Relaxed structures: P-4m2 AlInP2(100) [zincblende (110)] on P63/mmc K3As(10-10)

5 cells of AlInP2(100) on 2 of K3As(10-10), with [001] along [1-210]; the film is strained by +1.7% and +1.2% in the plane and −0.8% along its normal. The learned potential PET-MAD placed the film on the substrate, for up to three pairs of terminations. DFT then relaxed up to 6 Å on each side of the interface, with the rest of the substrate held and the rest of the film rigid, and the same atoms of each slab alone.

The interface (25 Al, 20 As, 25 In, 60 K and 50 P atoms), relaxed in r2SCAN+rVV10:
180
Lattice="5.7547 0 0 0 20.34 0 0 0 57.6" pbc="T T F"
K 2.877 7.632 6.794
K 2.877 17.802 6.794
K 5.749 0.759 8.394
K 5.747 4.322 8.391
K 5.749 10.929 8.394
K 5.747 14.492 8.391
As 5.746 7.625 8.613
As 5.746 17.795 8.613
As 2.869 2.536 10.013
As 2.869 12.706 10.013
K 2.866 5.908 10.176
K 2.871 9.344 10.182
K 2.866 16.078 10.176
K 2.871 19.514 10.182
K 5.75 2.539 11.729
K 5.75 12.709 11.729
K 5.752 7.619 11.883
K 5.752 17.789 11.883
K 2.877 0.833 13.463
K 2.877 4.252 13.463
As 2.877 7.628 13.463
K 2.877 11.003 13.463
K 2.877 14.422 13.463
As 2.877 17.797 13.463
As 0 2.543 15.124
K 0 5.918 15.124
K 0 9.337 15.124
As 0 12.713 15.124
K 0 16.088 15.124
K 0 19.507 15.124
K 2.877 2.543 16.785
K 2.877 7.628 16.785
K 2.877 12.713 16.785
K 2.877 17.797 16.785
K 0 0.833 18.447
K 0 4.252 18.447
As 0 7.628 18.447
K 0 11.003 18.447
K 0 14.422 18.447
As 0 17.797 18.447
As 2.877 2.543 20.108
K 2.877 5.918 20.108
K 2.877 9.337 20.108
As 2.877 12.713 20.108
K 2.877 16.088 20.108
K 2.877 19.507 20.108
K 0 2.543 21.769
K 0 7.628 21.769
K 0 12.713 21.769
K 0 17.797 21.769
K 2.877 0.833 23.43
K 2.877 4.252 23.43
As 2.877 7.628 23.43
K 2.877 11.003 23.43
K 2.877 14.422 23.43
As 2.877 17.797 23.43
As 0 2.543 25.091
K 0 5.918 25.091
K 0 9.337 25.091
As 0 12.713 25.091
K 0 16.088 25.091
K 0 19.507 25.091
K 2.811 7.988 26.694
K 2.813 17.652 26.742
K 2.848 2.101 26.883
K 3.054 12.793 26.892
K 5.655 4.178 27.964
As 5.625 7.434 28.109
K 0.153 10.714 28.361
As 5.594 17.938 28.391
K 0.944 14.78 29.022
K 2.594 6.378 29.611
K 5.594 0.777 29.76
K 2.572 19.063 29.893
As 2.902 3.057 30.122
As 2.976 12.205 30.14
K 5.605 4.046 31.201
K 5.16 8.092 31.242
K 4.81 16.378 31.316
K 5.688 11.916 31.36
Al 2.665 3.516 32.559
Al 2.728 12.051 32.575
P 1.261 1.563 32.684
P 1.596 5.862 32.726
P 1.589 9.827 32.721
P 1.423 14.159 32.65
P 1.429 18.036 32.752
Al 2.45 7.849 33.529
Al 2.316 20.059 33.514
Al 2.289 16.041 33.604
P 4.081 3.739 34.634
P 4.131 11.944 34.642
In 5.729 5.717 34.729
In 0.004 9.944 34.746
In 5.67 1.758 34.812
In 5.727 13.937 34.754
P 4.278 7.842 34.946
P 4.175 15.984 34.947
In 5.644 18.056 34.852
P 4.12 20.07 34.962
Al 2.869 11.914 36.748
P 1.513 1.768 36.813
Al 2.852 3.78 36.752
P 1.518 5.793 36.785
Al 2.816 7.841 36.845
P 1.537 9.899 36.8
P 1.522 13.924 36.797
P 1.506 18.011 36.825
Al 2.788 15.968 36.878
Al 2.767 20.06 36.895
In 5.698 1.741 38.803
P 4.153 3.779 38.803
In 5.698 5.809 38.803
P 4.153 7.847 38.803
In 5.698 9.877 38.803
P 4.153 11.915 38.803
In 5.698 13.945 38.803
P 4.153 15.983 38.803
In 5.698 18.013 38.803
P 4.153 20.051 38.803
P 1.534 1.731 40.787
Al 2.824 3.768 40.787
P 1.534 5.799 40.787
Al 2.824 7.836 40.787
P 1.534 9.867 40.787
Al 2.824 11.904 40.787
P 1.534 13.935 40.787
Al 2.824 15.972 40.787
P 1.534 18.003 40.787
Al 2.824 20.04 40.787
In 5.698 1.741 42.772
P 4.153 3.779 42.772
In 5.698 5.809 42.772
P 4.153 7.847 42.772
In 5.698 9.877 42.772
P 4.153 11.915 42.772
In 5.698 13.945 42.772
P 4.153 15.983 42.772
In 5.698 18.013 42.772
P 4.153 20.051 42.772
P 1.534 1.731 44.756
Al 2.824 3.768 44.756
P 1.534 5.799 44.756
Al 2.824 7.836 44.756
P 1.534 9.867 44.756
Al 2.824 11.904 44.756
P 1.534 13.935 44.756
Al 2.824 15.972 44.756
P 1.534 18.003 44.756
Al 2.824 20.04 44.756
In 5.683 1.735 46.709
In 5.683 5.803 46.709
In 5.683 9.871 46.709
In 5.683 13.939 46.709
In 5.683 18.007 46.709
P 4.124 3.77 46.752
P 4.124 7.838 46.752
P 4.124 11.906 46.752
P 4.124 15.974 46.752
P 4.124 20.042 46.752
P 1.512 1.734 48.742
P 1.512 5.802 48.742
P 1.512 9.87 48.742
P 1.512 13.938 48.742
P 1.512 18.006 48.742
Al 2.799 3.768 48.776
Al 2.799 7.837 48.776
Al 2.799 11.905 48.776
Al 2.799 15.973 48.776
Al 2.799 20.041 48.776
In 5.276 1.735 50.267
In 5.276 5.803 50.267
In 5.276 9.871 50.267
In 5.276 13.939 50.267
In 5.276 18.007 50.267
P 3.968 3.768 50.836
P 3.968 7.836 50.836
P 3.968 11.904 50.836
P 3.968 15.972 50.836
P 3.968 20.04 50.836

The strained slab of P-4m2 AlInP2(100) [zincblende (110)] alone (25 Al, 25 In and 50 P atoms), relaxed in r2SCAN+rVV10:
100
Lattice="5.7547 0 0 0 20.34 0 0 0 32" pbc="T T F"
P 1.419 1.723 6.903
P 1.418 5.791 6.904
P 1.419 9.859 6.903
P 1.418 13.928 6.903
P 1.419 17.996 6.902
Al 2.436 3.761 7.553
Al 2.435 7.828 7.553
Al 2.435 11.896 7.554
Al 2.436 15.965 7.553
Al 2.437 20.033 7.553
In 5.691 1.721 8.994
In 5.691 5.79 8.995
In 5.691 9.858 8.995
In 5.691 13.926 8.995
In 5.691 17.994 8.994
P 4.159 3.756 9.144
P 4.159 7.825 9.144
P 4.158 11.893 9.144
P 4.158 15.961 9.145
P 4.157 20.028 9.144
P 1.491 1.724 11.056
Al 2.789 3.759 11.108
P 1.491 5.792 11.057
Al 2.789 7.827 11.108
P 1.491 9.86 11.057
Al 2.788 11.895 11.108
P 1.491 13.929 11.056
Al 2.789 15.963 11.108
P 1.491 17.996 11.056
Al 2.788 20.03 11.108
In 5.681 1.718 13.066
P 4.135 3.756 13.065
In 5.681 5.786 13.066
P 4.135 7.824 13.065
In 5.681 9.854 13.066
P 4.135 11.892 13.065
In 5.681 13.922 13.066
P 4.135 15.96 13.065
In 5.681 17.99 13.066
P 4.135 20.028 13.065
P 1.517 1.708 15.05
Al 2.806 3.745 15.05
P 1.517 5.776 15.05
Al 2.806 7.813 15.05
P 1.517 9.844 15.05
Al 2.806 11.881 15.05
P 1.517 13.912 15.05
Al 2.806 15.949 15.05
P 1.517 17.98 15.05
Al 2.806 20.017 15.05
In 5.681 1.718 17.034
P 4.135 3.756 17.034
In 5.681 5.786 17.034
P 4.135 7.824 17.034
In 5.681 9.854 17.034
P 4.135 11.892 17.034
In 5.681 13.922 17.034
P 4.135 15.96 17.034
In 5.681 17.99 17.034
P 4.135 20.028 17.034
P 1.517 1.708 19.018
Al 2.806 3.745 19.018
P 1.517 5.776 19.018
Al 2.806 7.813 19.018
P 1.517 9.844 19.018
Al 2.806 11.881 19.018
P 1.517 13.912 19.018
Al 2.806 15.949 19.018
P 1.517 17.98 19.018
Al 2.806 20.017 19.018
In 5.666 1.712 20.971
P 4.106 3.747 21.014
In 5.666 5.78 20.971
P 4.106 7.815 21.014
In 5.666 9.848 20.971
P 4.106 11.883 21.014
In 5.666 13.916 20.971
P 4.106 15.951 21.014
In 5.666 17.984 20.971
P 4.106 20.019 21.014
P 1.494 1.711 23.005
Al 2.782 3.745 23.038
P 1.494 5.779 23.005
Al 2.782 7.813 23.038
P 1.494 9.847 23.005
Al 2.782 11.881 23.038
P 1.494 13.915 23.005
Al 2.782 15.949 23.038
P 1.494 17.983 23.005
Al 2.782 20.017 23.038
In 5.259 1.712 24.53
In 5.259 5.779 24.53
In 5.259 9.848 24.53
In 5.259 13.915 24.53
In 5.259 17.983 24.53
P 3.951 3.745 25.098
P 3.951 7.813 25.098
P 3.951 11.881 25.098
P 3.951 15.949 25.098
P 3.951 20.017 25.098

The interface (25 Al, 20 As, 25 In, 60 K and 50 P atoms), relaxed in r2SCAN+rVV10:
180
Lattice="5.7547 0 0 0 20.34 0 0 0 57.6" pbc="T T F"
K 2.877 7.632 6.601
K 2.877 17.802 6.601
K 5.749 0.759 8.201
K 5.747 4.322 8.198
K 5.749 10.929 8.201
K 5.747 14.492 8.198
As 5.746 7.625 8.42
As 5.746 17.795 8.42
As 2.869 2.536 9.82
As 2.869 12.706 9.82
K 2.866 5.908 9.983
K 2.871 9.344 9.989
K 2.866 16.078 9.983
K 2.871 19.514 9.989
K 5.75 2.539 11.536
K 5.75 12.709 11.536
K 5.752 7.619 11.69
K 5.752 17.789 11.69
K 2.877 0.833 13.27
K 2.877 4.252 13.27
As 2.877 7.628 13.27
K 2.877 11.003 13.27
K 2.877 14.422 13.27
As 2.877 17.797 13.27
As 0 2.543 14.931
K 0 5.918 14.931
K 0 9.337 14.931
As 0 12.713 14.931
K 0 16.088 14.931
K 0 19.507 14.931
K 2.877 2.543 16.592
K 2.877 7.628 16.592
K 2.877 12.713 16.592
K 2.877 17.797 16.592
K 0 0.833 18.253
K 0 4.252 18.253
As 0 7.628 18.253
K 0 11.003 18.253
K 0 14.422 18.253
As 0 17.797 18.253
As 2.877 2.543 19.915
K 2.877 5.918 19.915
K 2.877 9.337 19.915
As 2.877 12.713 19.915
K 2.877 16.088 19.915
K 2.877 19.507 19.915
K 0 2.543 21.576
K 0 7.628 21.576
K 0 12.713 21.576
K 0 17.797 21.576
K 2.877 0.833 23.237
K 2.877 4.252 23.237
As 2.877 7.628 23.237
K 2.877 11.003 23.237
K 2.877 14.422 23.237
As 2.877 17.797 23.237
As 0 2.543 24.898
K 0 5.918 24.898
K 0 9.337 24.898
As 0 12.713 24.898
K 0 16.088 24.898
K 0 19.507 24.898
K 2.887 7.634 26.5
K 2.85 2.425 26.61
K 2.879 12.863 26.613
K 2.898 17.79 26.645
K 5.754 4.358 27.935
K 0.054 10.904 27.921
As 0.01 7.63 28.088
As 0.027 17.788 28.199
K 5.503 0.715 28.46
K 5.585 14.522 28.535
As 3.194 2.824 29.866
K 2.815 6.05 29.85
K 2.943 9.204 29.861
As 3.215 12.431 29.867
K 2.429 15.995 30.198
K 2.302 19.645 30.221
K 0.253 11.687 31.144
K 0.234 3.532 31.154
In 3.084 3.33 32.628
In 3.096 11.909 32.627
P 1.525 1.337 32.928
P 1.742 5.569 32.885
P 1.754 9.663 32.878
P 1.523 13.896 32.916
P 1.657 17.785 32.931
In 3.015 7.613 33.456
In 2.942 15.761 33.612
In 2.946 19.807 33.612
P 4.807 3.526 34.7
P 4.812 11.706 34.699
Al 0.459 9.722 34.842
Al 0.453 5.509 34.85
P 4.989 7.617 34.945
Al 0.41 13.669 34.944
Al 0.409 17.785 34.95
Al 0.406 1.563 34.95
P 4.925 15.743 35.047
P 4.926 19.828 35.049
In 3.34 3.572 36.821
In 3.342 11.658 36.819
P 1.746 1.556 36.933
P 1.734 5.562 36.897
In 3.285 7.617 36.91
P 1.734 9.67 36.895
P 1.747 13.674 36.931
P 1.736 17.785 36.939
In 3.244 15.733 36.992
In 3.243 19.837 36.993
Al 0.414 1.514 38.896
P 4.879 3.545 38.895
Al 0.414 5.582 38.896
P 4.879 7.613 38.895
Al 0.414 9.65 38.896
P 4.879 11.681 38.895
Al 0.414 13.718 38.896
P 4.879 15.749 38.895
Al 0.414 17.786 38.896
P 4.879 19.817 38.895
P 1.744 1.525 40.88
In 3.289 3.555 40.88
P 1.744 5.593 40.88
In 3.289 7.623 40.88
P 1.744 9.661 40.88
In 3.289 11.691 40.88
P 1.744 13.729 40.88
In 3.289 15.759 40.88
P 1.744 17.797 40.88
In 3.289 19.827 40.88
Al 0.414 1.514 42.864
P 4.879 3.545 42.864
Al 0.414 5.582 42.864
P 4.879 7.613 42.864
Al 0.414 9.65 42.864
P 4.879 11.681 42.864
Al 0.414 13.718 42.864
P 4.879 15.749 42.864
Al 0.414 17.786 42.864
P 4.879 19.817 42.864
P 1.744 1.525 44.849
In 3.289 3.555 44.849
P 1.744 5.593 44.849
In 3.289 7.623 44.849
P 1.744 9.661 44.849
In 3.289 11.691 44.849
P 1.744 13.729 44.849
In 3.289 15.759 44.849
P 1.744 17.797 44.849
In 3.289 19.827 44.849
Al 0.397 1.528 46.805
Al 0.397 5.596 46.805
Al 0.397 9.664 46.805
Al 0.397 13.732 46.805
Al 0.397 17.8 46.805
P 4.853 3.561 46.859
P 4.853 7.629 46.859
P 4.853 11.697 46.859
P 4.853 15.765 46.859
P 4.853 19.833 46.859
P 1.766 1.525 48.772
P 1.766 5.593 48.772
P 1.766 9.661 48.772
P 1.766 13.729 48.772
P 1.766 17.797 48.772
In 3.3 3.559 48.921
In 3.3 7.627 48.921
In 3.3 11.695 48.921
In 3.3 15.763 48.921
In 3.3 19.831 48.921
Al 0.043 1.53 50.363
Al 0.043 5.598 50.363
Al 0.043 9.666 50.363
Al 0.043 13.734 50.363
Al 0.043 17.802 50.363
P 4.778 3.561 51.014
P 4.778 7.629 51.014
P 4.778 11.697 51.014
P 4.778 15.765 51.014
P 4.778 19.833 51.014

The strained slab of P-4m2 AlInP2(100) [zincblende (110)] alone (25 Al, 25 In and 50 P atoms), relaxed in r2SCAN+rVV10:
100
Lattice="5.7547 0 0 0 20.34 0 0 0 32" pbc="T T F"
P 1.582 1.511 6.899
P 1.581 5.58 6.899
P 1.581 9.648 6.898
P 1.582 13.715 6.899
P 1.581 17.783 6.898
In 2.899 3.546 7.458
In 2.899 7.614 7.458
In 2.899 11.681 7.458
In 2.899 15.749 7.458
In 2.899 19.817 7.458
Al 0.425 1.511 8.958
P 4.883 3.545 8.992
Al 0.425 5.58 8.958
P 4.884 7.614 8.992
Al 0.426 9.648 8.958
P 4.884 11.681 8.992
Al 0.425 13.716 8.957
P 4.884 15.75 8.992
Al 0.425 17.784 8.957
P 4.883 19.818 8.992
P 1.734 1.512 10.99
In 3.289 3.546 11.014
P 1.733 5.58 10.99
In 3.289 7.614 11.013
P 1.734 9.648 10.991
In 3.289 11.682 11.014
P 1.733 13.716 10.99
In 3.289 15.75 11.013
P 1.733 17.784 10.99
In 3.289 19.817 11.014
Al 0.425 1.511 12.982
P 4.89 3.542 12.982
Al 0.425 5.579 12.982
P 4.89 7.61 12.982
Al 0.425 9.647 12.982
P 4.89 11.678 12.982
Al 0.425 13.715 12.982
P 4.89 15.746 12.982
Al 0.425 17.783 12.982
P 4.89 19.814 12.982
P 1.754 1.522 14.966
In 3.3 3.552 14.967
P 1.754 5.59 14.966
In 3.3 7.62 14.967
P 1.754 9.658 14.966
In 3.3 11.688 14.967
P 1.754 13.726 14.966
In 3.3 15.756 14.967
P 1.754 17.794 14.966
In 3.3 19.824 14.967
Al 0.425 1.511 16.951
P 4.89 3.542 16.95
Al 0.425 5.579 16.951
P 4.89 7.61 16.95
Al 0.425 9.647 16.951
P 4.89 11.678 16.95
Al 0.425 13.715 16.951
P 4.89 15.746 16.95
Al 0.425 17.783 16.951
P 4.89 19.814 16.95
P 1.754 1.522 18.935
In 3.3 3.552 18.935
P 1.754 5.59 18.935
In 3.3 7.62 18.935
P 1.754 9.658 18.935
In 3.3 11.688 18.935
P 1.754 13.726 18.935
In 3.3 15.756 18.935
P 1.754 17.794 18.935
In 3.3 19.824 18.935
Al 0.408 1.525 20.891
P 4.864 3.559 20.945
Al 0.408 5.593 20.891
P 4.864 7.627 20.945
Al 0.408 9.661 20.891
P 4.864 11.695 20.945
Al 0.408 13.729 20.891
P 4.864 15.763 20.945
Al 0.408 17.797 20.891
P 4.864 19.831 20.945
P 1.777 1.523 22.859
P 1.777 5.591 22.859
P 1.777 9.659 22.859
P 1.777 13.727 22.859
P 1.777 17.795 22.859
In 3.311 3.556 23.008
In 3.311 7.624 23.008
In 3.311 11.692 23.008
In 3.311 15.76 23.008
In 3.311 19.828 23.008
Al 0.053 1.527 24.449
Al 0.053 5.595 24.449
Al 0.053 9.663 24.449
Al 0.053 13.731 24.449
Al 0.053 17.799 24.449
P 4.789 3.558 25.1
P 4.789 7.626 25.1
P 4.789 11.694 25.1
P 4.789 15.762 25.1
P 4.789 19.83 25.1
